Relaxed crystal structures

ZnP2 (Imm2), relaxed in r2SCAN:
{"group": "Imm2", "cell": {"a": 11.219, "b": 3.768, "c": 5.359}, "sites": [["Zn", "4c", 0.3342, 0, 0], ["P", "2a", 0, 0, -0.0257], ["P", "2b", 0, 0.5, 0.2241], ["P", "4c", 0.1606, 0, 0.7548]]}
